Relaxed point defects in Hg2CdSe2S (Cmc21)

Each is one defect in a periodic cell, named by the atoms that it adds and removes. Nearby atoms may have rearranged, and its site needn't be the most stable one. Unless it was free, the lattice is the bulk crystal's, which may come from another functional.

S in place of one Cd atom (Cd7Hg16S9Se16, charge +2), relaxed in r2SCAN+rVV10:
48
Lattice="0 -7.3974 6.9895 0 -7.3974 -6.9895 12.8232 0 0" pbc="T T T"
Hg 2.013 -8.925 -3.659
Cd 6.427 -8.556 -3.655
Hg 10.709 -8.56 -3.557
Hg 4.52 -4.833 -3.649
Hg 8.528 -5.016 -3.528
S 0.209 -4.744 -3.327
S 12.753 -9.884 -2.686
Se 4.287 -9.771 -2.668
Se 8.535 -9.801 -2.668
S 6.4 -6.219 -2.674
Se 1.968 -5.977 -2.673
Se 10.78 -6.104 -2.584
S 0.188 -2.865 -2.627
Cd 6.413 -13.664 -0.171
Cd 0.036 -9.972 -0.165
Cd 6.389 -6.279 -0.146
Hg 10.745 -13.516 0.033
Hg 1.953 -13.442 -0.023
Hg 4.377 -9.858 0.01
Hg 8.446 -9.877 -0.009
Cd 0.057 -2.633 0.02
Hg 10.616 -6.178 0.078
Hg 2.046 -6.006 0.083
Hg 4.377 -2.467 0.104
Hg 8.53 -2.424 0.061
Se 2.114 -8.606 0.685
Se 2.133 -1.204 0.748
Se 4.274 -12.39 0.754
Se 8.494 -12.381 0.822
S 12.776 -12.262 0.779
Se 10.729 -8.719 0.771
Se 8.443 -4.945 0.845
Se 10.772 -1.261 0.782
S 6.435 -1.187 0.819
S 6.414 -8.6 0.853
Se 4.316 -4.974 0.858
S 12.741 -4.959 0.902
Hg 2.368 -8.558 3.267
Hg 10.355 -8.538 3.322
Cd 6.406 -8.536 3.385
Cd 12.781 -4.86 3.425
Hg 8.494 -4.924 3.506
Hg 4.308 -4.923 3.552
Se 2.072 -6.174 4.307
S 6.401 -6.181 4.3
Se 4.317 -9.85 4.39
Se 8.447 -9.918 4.378
Se 10.706 -6.176 4.358

S in place of one Cd atom (Cd7Hg16S9Se16, charge +1, atomic moments summing to 0.7 μB), loosely relaxed in r2SCAN+rVV10:
48
Lattice="0 -7.3974 6.9895 0 -7.3974 -6.9895 12.8232 0 0" pbc="T T T"
Cd 6.39 -8.551 -3.658
Hg 1.95 -8.8 -3.611
Hg 10.638 -8.601 -3.556
Hg 4.47 -4.844 -3.647
Hg 8.503 -5.136 -3.532
S 0.525 -4.605 -3.243
Se 10.82 -6.098 -2.827
S 12.726 -9.885 -2.685
Se 8.478 -9.847 -2.686
S 6.365 -6.219 -2.665
Se 4.236 -9.719 -2.644
Se 2.17 -5.969 -2.521
S 0.409 -2.743 -2.53
Cd 6.375 -13.675 -0.181
Hg 10.586 -6.188 -0.245
Cd 0.002 -10.054 -0.148
Cd 6.394 -6.261 -0.132
Hg 10.66 -13.551 0.043
Hg 1.838 -13.358 -0.012
Hg 4.416 -9.865 0.044
Hg 8.503 -9.863 -0.023
Hg 8.515 -2.447 0.024
Cd 0.087 -2.637 0.079
Hg 4.336 -2.452 0.079
Hg 2.026 -6.042 0.254
Se 4.229 -12.405 0.74
Se 2.101 -8.678 0.706
Se 8.43 -12.371 0.807
Se 10.754 -8.669 0.752
S 6.447 -8.597 0.848
Se 8.493 -4.981 0.822
Se 10.755 -1.304 0.762
Se 2.135 -1.151 0.791
S 6.433 -1.205 0.807
S 12.641 -12.305 0.853
Se 4.318 -4.959 0.887
S 12.671 -4.997 0.862
Hg 2.33 -8.559 3.296
Hg 10.373 -8.545 3.315
Cd 6.452 -8.553 3.389
Cd 12.781 -4.858 3.395
Hg 8.501 -4.974 3.486
Hg 4.313 -4.861 3.579
Se 8.488 -9.97 4.34
S 6.387 -6.184 4.283
Se 10.716 -6.191 4.349
Se 2.079 -6.141 4.314
Se 4.357 -9.83 4.372

Se in place of one Hg atom (Cd8Hg15S8Se17, charge +2), relaxed in r2SCAN+rVV10:
48
Lattice="0 -7.3974 6.9895 0 -7.3974 -6.9895 12.8232 0 0" pbc="T T T"
Cd 12.795 -4.866 -3.707
Cd 6.413 -8.547 -3.598
Hg 2.031 -8.581 -3.513
Hg 4.374 -5.005 -3.491
Hg 8.525 -4.982 -3.469
Hg 10.715 -8.651 -3.418
S 0.031 -9.883 -2.669
Se 8.498 -9.869 -2.682
Se 4.251 -9.813 -2.712
S 6.418 -6.208 -2.653
Se 2.092 -6.089 -2.694
Se 10.75 -6.138 -2.637
Cd 6.43 -13.66 -0.14
Hg 10.488 -13.623 -0.051
Cd 0.042 -9.924 -0.138
Hg 4.243 -9.657 -0.071
Cd 6.357 -6.246 -0.11
Hg 1.96 -6.108 -0.052
Hg 4.599 -2.563 -0.074
Cd 12.784 -2.526 -0.129
Se 2.072 -13.556 0.007
Hg 8.521 -9.76 -0.044
Hg 10.798 -6.092 0.037
Hg 8.542 -2.46 0.005
S 12.755 -12.338 0.731
Se 2.207 -1.168 0.706
Se 4.251 -12.343 0.754
S 6.382 -8.618 0.8
Se 10.76 -8.644 0.802
Se 8.499 -4.984 0.79
Se 8.439 -12.274 0.86
Se 2.064 -8.588 0.926
Se 4.221 -4.976 0.867
S 0.026 -4.821 0.95
Se 10.733 -1.257 0.892
S 6.459 -1.177 0.857
Cd 6.457 -8.564 3.316
Hg 10.684 -8.661 3.446
Hg 8.529 -4.965 3.43
Cd 0.036 -4.859 3.496
Hg 4.532 -4.9 3.503
Hg 2.039 -8.874 3.577
Se 4.351 -9.865 4.283
Se 8.509 -9.856 4.337
S 12.75 -9.946 4.337
S 6.466 -6.243 4.329
Se 10.734 -6.158 4.314
Se 2.204 -6.22 4.499

Se in place of one Hg atom (Cd8Hg15S8Se17, charge +1, atomic moments summing to 0.7 μB), loosely relaxed in r2SCAN+rVV10:
48
Lattice="0 -7.3974 6.9895 0 -7.3974 -6.9895 12.8232 0 0" pbc="T T T"
Hg 4.481 -4.94 -3.672
Cd 6.407 -8.539 -3.584
Cd 12.803 -4.84 -3.636
Hg 10.726 -8.691 -3.453
Hg 2.004 -8.525 -3.506
Hg 8.536 -4.995 -3.442
S 0.041 -9.912 -2.704
Se 4.241 -9.764 -2.68
Se 2.162 -6.034 -2.734
Se 8.496 -9.854 -2.65
S 6.415 -6.19 -2.636
Se 10.755 -6.163 -2.625
Se 1.632 -13.891 -0.184
Cd 0.064 -9.867 -0.165
Cd 6.341 -13.612 -0.111
Hg 1.924 -6.16 -0.113
Cd 6.32 -6.21 -0.094
Cd 0.001 -2.572 -0.076
Hg 4.683 -2.6 -0.089
Hg 10.582 -13.47 0.044
Hg 4.391 -9.883 0.012
Hg 8.534 -9.758 0.007
Hg 10.71 -6.084 0.048
Hg 8.583 -2.386 0.01
Se 4.126 -12.419 0.711
Se 2.26 -1.325 0.71
S 12.695 -12.199 0.822
Se 2.16 -8.626 0.838
S 6.406 -8.578 0.815
Se 10.771 -8.624 0.827
Se 8.455 -4.925 0.82
Se 8.393 -12.279 0.883
Se 4.176 -4.983 0.878
S 12.816 -4.893 0.927
S 6.483 -1.156 0.863
Se 10.784 -1.199 0.865
Cd 6.419 -8.554 3.346
Hg 1.993 -8.829 3.468
Hg 10.692 -8.656 3.482
Hg 8.569 -4.968 3.468
Cd 0.083 -4.922 3.472
Hg 4.609 -4.819 3.506
Se 4.313 -9.852 4.28
Se 8.496 -9.847 4.344
S 6.491 -6.226 4.344
S 12.758 -9.911 4.377
Se 2.273 -6.226 4.414
Se 10.759 -6.15 4.367

Se in place of one Cd atom (Cd7Hg16S8Se17, charge +2), loosely relaxed in r2SCAN+rVV10:
48
Lattice="0 -7.3974 6.9895 0 -7.3974 -6.9895 12.8232 0 0" pbc="T T T"
Cd 6.418 -8.541 -3.65
Hg 2.018 -8.827 -3.597
Hg 4.434 -4.876 -3.578
Hg 8.397 -4.867 -3.558
Hg 10.78 -8.676 -3.545
Se 0.045 -4.826 -3.483
Se 4.293 -9.797 -2.687
Se 8.54 -9.796 -2.688
S 6.408 -6.21 -2.662
Se 2.007 -6.1 -2.672
S 12.796 -9.912 -2.62
Se 10.792 -6.076 -2.645
Cd 6.409 -13.649 -0.163
Cd 0.016 -9.96 -0.091
Cd 6.409 -6.271 -0.131
Cd 0.008 -2.578 -0.111
Hg 10.712 -13.554 0.032
Hg 2.079 -13.522 -0.014
Hg 4.395 -9.837 -0.034
Hg 8.435 -9.841 -0.038
Hg 2.066 -6.106 0.102
Hg 10.756 -6.131 0.096
Hg 4.357 -2.458 0.066
Hg 8.474 -2.457 0.086
Se 4.303 -12.356 0.793
Se 8.505 -12.349 0.808
S 12.813 -12.321 0.788
Se 2.124 -8.659 0.76
Se 10.713 -8.681 0.766
Se 4.318 -4.972 0.829
Se 8.507 -4.977 0.824
Se 10.737 -1.273 0.805
Se 2.101 -1.249 0.777
S 6.411 -1.178 0.821
S 6.415 -8.592 0.862
S 12.817 -4.887 0.879
Hg 2.222 -8.624 3.38
Hg 10.553 -8.59 3.369
Cd 6.405 -8.531 3.395
Cd 12.794 -4.86 3.411
Hg 4.305 -4.957 3.51
Hg 8.5 -4.941 3.494
S 0.005 -10.041 4.286
Se 2.072 -6.173 4.317
S 6.408 -6.17 4.306
Se 4.31 -9.845 4.376
Se 8.497 -9.838 4.392
Se 10.719 -6.166 4.358

Hg in place of one S atom (Cd8Hg17S7Se16, charge -2), relaxed in r2SCAN+rVV10:
48
Lattice="0 -7.3974 6.9895 0 -7.3974 -6.9895 12.8232 0 0" pbc="T T T"
Hg 0.405 -5.79 -5.406
Hg 10.664 -8.701 -3.691
Hg 2.059 -8.516 -3.705
Cd 6.4 -8.647 -3.619
Hg 4.355 -5.042 -3.548
Hg 8.522 -4.951 -3.517
S 0.008 -9.895 -2.946
Cd 0.074 -5.027 -2.771
Se 4.249 -9.851 -2.663
S 6.461 -6.279 -2.681
Se 8.521 -9.88 -2.614
Se 10.593 -6.257 -2.508
Se 2.331 -6.291 -2.254
Hg 1.719 -12.715 -0.926
Cd 0.093 -10.404 -0.436
Cd 6.438 -6.138 -0.171
Cd 6.276 -13.711 -0.055
Hg 10.911 -12.192 -0.009
Hg 4.419 -9.982 0.042
Cd 0.001 -2.351 0.042
Hg 4.244 -2.365 0.036
Hg 8.753 -2.229 0.046
Hg 8.483 -9.768 0.103
Hg 10.481 -6.234 0.185
Hg 2.035 -6.34 0.521
S 12.696 -4.839 0.603
Se 1.997 -9.008 0.746
Se 10.865 -8.742 0.745
Se 2.152 -0.944 0.652
Se 10.795 -0.788 0.729
Se 4.168 -12.47 0.829
Se 8.318 -12.331 0.85
S 6.373 -8.493 0.824
Se 4.329 -4.895 0.759
S 6.457 -1.27 0.835
Se 8.444 -4.78 0.919
Cd 12.703 -4.884 3.15
Hg 2.008 -9.025 3.443
Hg 10.666 -8.662 3.372
Cd 6.389 -8.546 3.357
Hg 4.485 -4.915 3.432
Se 2.154 -6.323 3.495
Hg 8.642 -5.053 3.615
Se 4.336 -9.9 4.318
S 12.72 -9.936 4.45
Se 8.483 -9.84 4.357
S 6.449 -6.227 4.378
Se 10.826 -6.247 4.413

Hg in place of one S atom (Cd8Hg17S7Se16, charge -1, atomic moments summing to 0.7 μB), relaxed in r2SCAN+rVV10:
48
Lattice="0 -7.3974 6.9895 0 -7.3974 -6.9895 12.8232 0 0" pbc="T T T"
Hg 12.821 -6.424 -5.256
Hg 2.094 -8.664 -3.739
Hg 10.688 -8.742 -3.715
Cd 6.417 -8.583 -3.661
Hg 4.313 -4.968 -3.603
Hg 8.515 -4.986 -3.601
S 0.008 -9.89 -2.862
Cd 0.031 -4.962 -2.858
Se 4.29 -9.818 -2.681
S 6.416 -6.215 -2.736
Se 8.512 -9.84 -2.64
Se 2.275 -6.265 -2.47
Se 10.591 -6.263 -2.526
Hg 1.648 -12.468 -0.294
Hg 11.168 -12.379 -0.276
Cd 0.016 -10.125 -0.302
Cd 6.425 -6.179 -0.218
Cd 6.379 -13.683 -0.107
Hg 4.397 -9.837 0.008
Cd 0.01 -2.393 -0.009
Hg 4.247 -2.443 0.036
Hg 8.616 -2.36 -0.021
Hg 8.455 -9.88 0.068
Hg 2.095 -6.244 0.24
Hg 10.582 -6.213 0.154
Se 2.166 -0.986 0.634
S 12.781 -4.867 0.659
Se 10.706 -0.957 0.67
Se 4.253 -12.376 0.757
Se 8.549 -12.422 0.754
Se 2.044 -8.805 0.822
Se 10.799 -8.757 0.789
S 6.427 -8.51 0.808
Se 4.329 -4.963 0.84
S 6.424 -1.244 0.801
Se 8.45 -4.871 0.874
Cd 12.806 -4.878 3.196
Cd 6.409 -8.519 3.346
Hg 10.712 -8.758 3.451
Hg 2.124 -8.746 3.51
Hg 4.324 -4.949 3.527
Hg 8.543 -4.98 3.568
Se 2.076 -6.185 4.199
Se 10.767 -6.217 4.246
Se 4.364 -9.878 4.319
Se 8.474 -9.879 4.292
S 6.414 -6.2 4.342
S 0 -9.903 4.392

Hg in place of one Se atom (Cd8Hg17S8Se15, charge +2), relaxed in r2SCAN+rVV10:
48
Lattice="0 -7.3974 6.9895 0 -7.3974 -6.9895 12.8232 0 0" pbc="T T T"
Cd 6.433 -8.609 -3.656
Cd 12.474 -4.718 -3.721
Hg 2.059 -9.153 -3.639
Hg 10.619 -8.715 -3.575
Hg 4.744 -4.762 -3.593
Hg 8.53 -5.039 -3.462
S 12.736 -9.9 -2.658
Hg 2.109 -6.192 -2.698
Se 8.476 -9.903 -2.629
Se 4.324 -9.834 -2.615
S 6.42 -6.29 -2.616
Se 10.729 -6.238 -2.589
Cd 6.408 -13.641 -0.118
Cd 12.762 -9.934 -0.135
Cd 6.429 -6.282 -0.08
Cd 12.807 -2.539 -0.114
Hg 2.008 -13.511 0.017
Hg 10.658 -13.525 -0.038
Hg 8.479 -9.848 0.024
Hg 4.378 -2.378 -0.016
Hg 8.501 -2.434 -0.017
Hg 4.388 -9.833 0.065
Hg 10.68 -6.181 0.098
Hg 2.079 -6.082 0.48
Se 2.089 -8.667 0.746
Se 4.267 -12.37 0.829
S 12.768 -12.285 0.816
Se 4.347 -4.909 0.828
Se 8.488 -4.936 0.844
Se 2.102 -1.244 0.805
S 6.427 -1.187 0.827
Se 10.714 -1.242 0.798
Se 8.48 -12.355 0.876
Se 10.698 -8.683 0.878
S 6.417 -8.602 0.887
S 12.767 -4.875 0.86
Hg 1.947 -8.603 3.403
Cd 6.351 -8.578 3.419
Cd 12.755 -4.875 3.416
Hg 10.65 -8.709 3.544
Hg 4.337 -4.974 3.526
Hg 8.442 -5.017 3.493
Se 8.441 -9.911 4.329
S 12.803 -9.912 4.348
Se 4.174 -9.821 4.325
S 6.373 -6.234 4.35
Se 10.677 -6.187 4.317
Se 2.08 -6.135 4.341

Hg in place of one Se atom (Cd8Hg17S8Se15, charge -2), loosely relaxed in r2SCAN+rVV10:
48
Lattice="0 -7.3974 6.9895 0 -7.3974 -6.9895 12.8232 0 0" pbc="T T T"
Hg 0.913 -8.36 -3.919
Cd 12.596 -5.087 -3.848
Hg 10.422 -8.659 -3.488
Cd 6.173 -8.571 -3.537
Hg 8.427 -4.904 -3.528
Hg 4.287 -4.898 -3.126
Se 3.849 -9.501 -2.783
Se 8.281 -9.916 -2.652
Hg 2.035 -6.301 -2.683
S 12.419 -10.132 -2.623
S 6.516 -6.237 -2.601
Se 10.608 -6.179 -2.588
Hg 4.197 -9.914 -0.172
Cd 0.002 -2.65 -0.248
Hg 10.862 -13.559 -0.078
Cd 0.115 -9.919 -0.147
Cd 6.619 -6.259 -0.089
Hg 2.599 -5.784 -0.1
Hg 2.338 -13.659 -0.042
Cd 6.417 -13.53 -0.041
Hg 8.439 -9.802 0.031
Hg 4.53 -2.45 0.004
Hg 11.003 -6.192 0.116
Hg 8.491 -2.425 0.067
S 0.149 -12.328 0.689
Se 2.094 -8.458 0.737
Se 2.135 -1.401 0.679
Se 8.641 -12.347 0.813
Se 10.742 -8.735 0.814
S 6.339 -8.61 0.807
Se 8.731 -4.962 0.838
S 0.203 -4.924 0.824
Se 10.801 -1.283 0.825
S 6.51 -1.082 0.921
Se 4.346 -12.273 0.987
Se 4.743 -4.824 1.117
Hg 2.111 -8.744 3.344
Cd 6.464 -8.419 3.32
Cd 0.043 -4.982 3.333
Hg 10.82 -8.851 3.494
Hg 8.513 -5.041 3.502
Hg 4.351 -4.647 3.808
S 0.08 -10.162 4.206
Se 10.748 -6.297 4.257
Se 2.175 -6.181 4.285
Se 8.492 -9.8 4.352
Se 4.4 -9.639 4.362
S 6.388 -6.121 4.408

Cd in place of one S atom (Cd9Hg16S7Se16, charge +2), relaxed in r2SCAN+rVV10:
48
Lattice="0 -7.3974 6.9895 0 -7.3974 -6.9895 12.8232 0 0" pbc="T T T"
Cd 6.416 -8.534 -3.651
Hg 2.106 -8.702 -3.485
Hg 10.724 -8.674 -3.489
Hg 4.391 -4.931 -3.424
Hg 8.449 -4.927 -3.428
Cd 12.821 -4.869 -3.17
Se 4.333 -9.857 -2.71
S 12.821 -9.908 -2.693
Se 8.503 -9.848 -2.71
Se 2.161 -6.181 -2.673
S 6.419 -6.225 -2.649
Se 10.664 -6.176 -2.637
Hg 2.505 -13.726 -0.185
Hg 10.321 -13.728 -0.168
Cd -0.001 -9.612 -0.229
Cd 6.396 -13.598 -0.103
Hg 4.397 -9.772 -0.091
Hg 8.433 -9.79 -0.093
Cd 6.408 -6.24 -0.123
Cd 12.812 -2.559 -0.148
Hg 2.076 -6.131 0.015
Hg 4.351 -2.431 0.021
Hg 8.439 -2.434 0.005
Hg 10.719 -6.135 0.059
Cd 0.008 -12.462 0.772
Se 2.149 -8.669 0.831
Se 10.674 -8.677 0.841
S 6.418 -8.569 0.848
Se 4.302 -4.948 0.798
Se 8.502 -4.94 0.817
S 12.818 -4.895 0.83
Se 2.075 -1.279 0.84
Se 10.722 -1.287 0.841
S 6.4 -1.153 0.82
Se 4.333 -12.259 0.885
Se 8.473 -12.273 0.883
Cd 6.421 -8.532 3.367
Hg 4.409 -4.963 3.437
Cd 0.014 -4.853 3.362
Hg 2.138 -8.708 3.485
Hg 10.713 -8.676 3.497
Hg 8.425 -4.955 3.457
Se 2.133 -6.15 4.242
S 0.007 -9.846 4.314
Se 4.34 -9.826 4.349
Se 8.508 -9.822 4.339
Se 10.71 -6.13 4.258
S 6.417 -6.212 4.362

Cd in place of one S atom (Cd9Hg16S7Se16, charge -2), loosely relaxed in r2SCAN+rVV10:
48
Lattice="0 -7.3974 6.9895 0 -7.3974 -6.9895 12.8232 0 0" pbc="T T T"
Hg 10.812 -8.62 -3.815
Hg 2.204 -8.791 -3.728
Cd 6.459 -8.634 -3.672
Hg 4.411 -4.966 -3.668
Hg 8.392 -4.969 -3.732
Cd 0.143 -4.997 -3.3
S 0.033 -9.935 -2.946
Se 8.632 -9.813 -2.712
S 6.437 -6.271 -2.695
Se 10.651 -6.179 -2.696
Se 4.381 -9.887 -2.625
Se 2.31 -6.316 -2.558
Cd 12.328 -12.816 -0.889
Cd 12.684 -10.013 -0.391
Cd 6.43 -6.238 -0.166
Cd 6.232 -13.674 -0.121
Hg 10.496 -6.011 -0.069
Hg 4.437 -2.588 -0.066
Cd 0.05 -2.452 -0.064
Hg 8.465 -9.97 0
Hg 8.749 -2.28 0.019
Hg 4.349 -9.978 0.097
Hg 2.11 -6.379 0.086
S 12.812 -4.926 0.533
Se 8.487 -12.523 0.625
Se 2.288 -1.243 0.637
Se 10.862 -0.868 0.577
Se 4.052 -12.499 0.719
Se 10.667 -8.534 0.667
Se 1.973 -8.902 0.843
S 6.406 -8.599 0.792
S 6.477 -1.245 0.785
Se 4.296 -5.068 0.871
Se 8.396 -4.798 0.897
Hg 1.197 -13.443 1.261
Hg 11.227 -11.651 1.54
Cd 0.074 -4.921 3.011
Hg 10.849 -8.893 3.329
Cd 6.498 -8.577 3.338
Hg 2.11 -8.516 3.545
Hg 4.266 -5.025 3.562
Hg 8.563 -4.977 3.636
Se 10.818 -6.287 4.091
Se 4.362 -9.865 4.237
Se 8.566 -9.911 4.3
S 6.422 -6.244 4.316
S 0.121 -9.951 4.371
Se 1.994 -6.079 4.468

Cd in place of one S atom (Cd9Hg16S7Se16, charge -4), relaxed in r2SCAN+rVV10:
48
Lattice="0 -7.3974 6.9895 0 -7.3974 -6.9895 12.8232 0 0" pbc="T T T"
Hg 11.309 -7.225 -6.706
Hg 1.658 -6.786 -5.816
Cd 6.381 -8.454 -3.685
Hg 4.283 -4.891 -3.652
Hg 8.462 -4.837 -3.684
Hg 10.727 -8.412 -3.361
Hg 2.043 -8.392 -3.153
Se 10.906 -5.832 -2.999
S 6.402 -6.095 -2.75
Se 8.455 -9.731 -2.675
Se 1.952 -5.781 -2.671
Se 4.314 -9.684 -2.583
S 12.789 -9.735 -2.488
Cd 0.047 -12.55 -0.448
Hg 10.756 -6.151 -0.32
Cd 0.04 -2.774 -0.285
Cd 6.518 -13.46 -0.188
Cd 6.384 -6.464 -0.23
Hg 2.362 -6.121 -0.057
Hg 4.323 -2.357 -0.127
Hg 8.39 -2.411 -0.14
Hg 8.497 -10.058 -0.003
Hg 4.265 -9.987 0.126
Cd 12.736 -9.918 0.176
Se 8.447 -5.067 0.544
Se 8.803 -12.555 0.7
Se 4.228 -12.533 0.692
S 0.067 -5.163 0.675
Se 4.531 -4.955 0.846
S 6.4 -1.087 0.763
S 6.418 -8.731 0.851
Se 2.124 -8.587 0.929
Se 10.577 -8.544 0.855
Se 10.656 -2.329 1.246
Se 2.12 -2.22 1.263
Cd 0.03 -11.953 2.423
Cd 12.807 -4.551 3.109
Hg 8.531 -4.823 3.183
Cd 6.418 -8.39 3.384
Hg 4.161 -4.841 3.521
Hg 10.869 -8.255 3.565
Hg 1.961 -8.316 3.655
S 12.779 -9.885 4.213
Se 4.269 -9.708 4.229
Se 8.575 -9.695 4.218
S 6.404 -6.025 4.249
Se 10.718 -5.758 4.297
Se 1.912 -5.843 4.567

Cd in place of one S atom (Cd9Hg16S7Se16, charge -3, atomic moments summing to 0.6 μB), relaxed in r2SCAN+rVV10:
48
Lattice="0 -7.3974 6.9895 0 -7.3974 -6.9895 12.8232 0 0" pbc="T T T"
Hg 1.571 -6.858 -5.564
Hg 8.443 -4.848 -3.787
Cd 6.378 -8.455 -3.681
Hg 4.25 -4.965 -3.631
Hg 10.661 -8.369 -3.452
Hg 2.018 -8.489 -2.983
Se 10.901 -5.809 -3.031
S 6.415 -6.086 -2.764
Se 8.458 -9.757 -2.728
Se 4.322 -9.681 -2.529
S 12.685 -9.723 -2.528
Se 1.994 -5.845 -2.511
Cd 0.384 -12.442 -0.351
Hg 10.752 -6.122 -0.378
Cd 0.04 -2.884 -0.277
Cd 6.527 -13.432 -0.159
Cd 6.392 -6.46 -0.237
Hg 8.296 -2.393 -0.209
Hg 4.328 -2.333 -0.169
Hg 11.619 -14.614 -0.054
Hg 8.458 -10.106 -0.045
Hg 2.39 -6.071 0.107
Hg 4.209 -10.004 0.207
Cd 12.686 -9.861 0.164
Se 8.458 -5.023 0.501
Se 8.883 -12.594 0.63
Se 4.191 -12.568 0.706
S 6.401 -8.746 0.813
Se 10.516 -8.525 0.793
S 0.018 -5.197 0.791
S 6.369 -1.069 0.764
Se 4.579 -4.899 0.884
Se 2.095 -8.562 0.973
Se 10.62 -2.069 1.043
Se 2.111 -2.143 1.215
Cd 0.161 -11.939 2.529
Hg 8.514 -4.868 3.131
Cd 12.709 -4.615 3.235
Cd 6.405 -8.398 3.351
Hg 10.829 -8.28 3.48
Hg 4.235 -4.825 3.558
Hg 1.965 -8.334 3.717
S 12.768 -9.882 4.204
Se 4.267 -9.742 4.201
Se 8.551 -9.725 4.157
S 6.414 -6.046 4.265
Se 10.603 -5.839 4.358
Se 1.962 -5.827 4.537

Cd in place of one Se atom (Cd9Hg16S8Se15, charge +4), relaxed in r2SCAN+rVV10:
48
Lattice="0 -7.3974 6.9895 0 -7.3974 -6.9895 12.8232 0 0" pbc="T T T"
Hg 2.003 -9.267 -3.802
Cd 12.309 -4.641 -3.779
Cd 6.448 -8.651 -3.727
Hg 10.666 -8.68 -3.749
Hg 8.715 -4.88 -3.59
Hg 4.798 -4.613 -3.558
Se 8.533 -9.796 -2.671
S 12.726 -9.829 -2.69
Se 4.296 -9.84 -2.64
Se 10.68 -6.246 -2.598
S 6.063 -6.42 -2.454
Cd 4.281 -7.551 -0.955
Cd 6.336 -13.75 -0.167
Cd 0.081 -9.81 -0.191
Cd 0.018 -2.482 -0.234
Hg 8.568 -9.767 -0.056
Hg 4.459 -2.476 -0.122
Hg 8.629 -2.268 -0.09
Hg 1.766 -13.619 -0.045
Hg 10.583 -13.294 -0.025
Cd 6.771 -6.021 0.006
Hg 4.747 -10.395 0.061
Hg 10.665 -6.256 0.094
Se 2.31 -8.593 0.623
Hg 1.884 -5.982 0.601
S 6.381 -8.525 0.73
Se 2.194 -1.302 0.702
Se 10.814 -1.072 0.678
Se 8.315 -12.283 0.823
S 12.751 -12.159 0.78
Se 4.348 -4.983 0.775
S 6.46 -1.262 0.784
Se 4.163 -12.668 0.949
Se 10.773 -8.708 0.889
S 12.656 -4.763 0.852
Se 8.714 -4.727 0.938
Hg 1.933 -8.497 3.347
Cd 6.328 -8.467 3.277
Cd 12.628 -4.802 3.414
Hg 4.314 -5.064 3.475
Hg 10.601 -8.694 3.558
Hg 8.477 -4.928 3.603
S -0.001 -9.857 4.232
Se 4.182 -9.696 4.24
Se 8.345 -9.855 4.282
S 6.389 -6.174 4.313
Se 10.647 -6.193 4.343
Se 2.007 -6.048 4.295

Cd in place of one Se atom (Cd9Hg16S8Se15, charge -2), loosely relaxed in r2SCAN+rVV10:
48
Lattice="0 -7.3974 6.9895 0 -7.3974 -6.9895 12.8232 0 0" pbc="T T T"
Cd 3.285 -7.975 -4.118
Cd 6.578 -8.564 -3.54
Hg 3.924 -5.459 -3.4
Hg 8.398 -4.865 -3.43
Cd 0.125 -4.902 -3.324
Hg 10.648 -8.804 -3.228
Hg 0.691 -7.649 -3.209
Se 4.39 -9.825 -2.657
S 6.541 -6.251 -2.551
Se 10.64 -6.133 -2.584
Se 8.477 -10.044 -2.52
S 12.695 -10.127 -2.372
Hg 1.959 -5.474 -1.173
Hg 4.477 -2.679 -0.173
Cd 6.396 -13.578 -0.113
Hg 2.283 -13.386 -0.106
Hg 4.045 -9.646 0.039
Cd 6.49 -6.211 -0.033
Cd 0.124 -9.905 0.126
Hg 10.837 -6.005 0.086
Cd 0.029 -2.554 0.059
Hg 8.526 -2.325 0.135
Hg 10.955 -13.425 0.215
Hg 8.457 -9.801 0.18
Se 2.298 -1.247 0.528
Se 2.024 -8.187 0.738
Se 4.226 -5.11 0.749
Se 4.407 -12.126 0.802
Se 8.579 -12.377 0.882
S 6.37 -8.58 0.871
Se 10.72 -8.61 0.898
S 6.373 -1.15 0.88
S 0.065 -4.897 0.957
Se 8.562 -4.888 0.955
Se 10.785 -1.199 1.029
S 0.215 -12.258 1.089
Hg 2.29 -8.746 3.323
Cd 6.424 -8.616 3.403
Hg 4.307 -4.874 3.355
Cd 12.809 -4.928 3.446
Hg 10.92 -8.747 3.537
Hg 8.535 -5.211 3.61
Se 4.396 -10.124 4.152
S 6.331 -6.259 4.338
Se 2.158 -6.201 4.274
Se 8.597 -9.77 4.428
S 0.149 -9.893 4.451
Se 10.774 -6.263 4.521

Cd in place of one Se atom (Cd9Hg16S8Se15, charge -1, atomic moments summing to 0.6 μB), relaxed in r2SCAN+rVV10:
48
Lattice="0 -7.3974 6.9895 0 -7.3974 -6.9895 12.8232 0 0" pbc="T T T"
Cd 12.437 -4.722 -3.772
Cd 2.313 -8.644 -3.626
Cd 6.537 -8.552 -3.588
Hg 8.146 -4.863 -3.57
Hg 10.878 -8.607 -3.492
Hg 3.499 -5.958 -3.118
S 0.18 -9.903 -2.711
Se 8.646 -9.884 -2.697
Se 10.425 -6.066 -2.707
Se 4.411 -9.836 -2.595
S 6.309 -6.238 -2.635
Hg 0.644 -6.832 -2.014
Hg 4.433 -2.261 -0.194
Cd 6.411 -13.539 -0.084
Hg 2.396 -13.393 -0.054
Cd 0.133 -9.898 -0.139
Cd 6.574 -6.267 -0.144
Hg 2.604 -5.954 -0.136
Cd 0.058 -2.541 -0.108
Hg 10.822 -13.504 -0.025
Hg 8.505 -9.743 -0.03
Hg 10.942 -6.035 0.005
Hg 8.512 -2.419 -0.013
Hg 4.319 -9.93 0.105
S 0.115 -12.274 0.784
Se 8.586 -12.283 0.781
Se 10.806 -8.614 0.766
S 0.214 -4.869 0.833
Se 8.656 -4.942 0.829
Se 2.173 -1.182 0.759
Se 10.783 -1.23 0.82
S 6.436 -8.579 0.88
Se 2.181 -8.534 0.855
Se 4.665 -4.74 0.933
S 6.495 -1.118 0.853
Se 4.421 -12.327 1.147
Cd 0.034 -4.865 3.346
Hg 10.879 -8.673 3.441
Cd 6.362 -8.628 3.43
Hg 2.387 -8.81 3.51
Hg 4.292 -4.96 3.546
Hg 8.445 -5.034 3.493
Se 4.423 -10.236 4.253
S 0.121 -9.935 4.328
Se 8.599 -9.789 4.302
Se 2.111 -6.234 4.314
Se 10.758 -6.151 4.295
S 6.386 -6.255 4.367
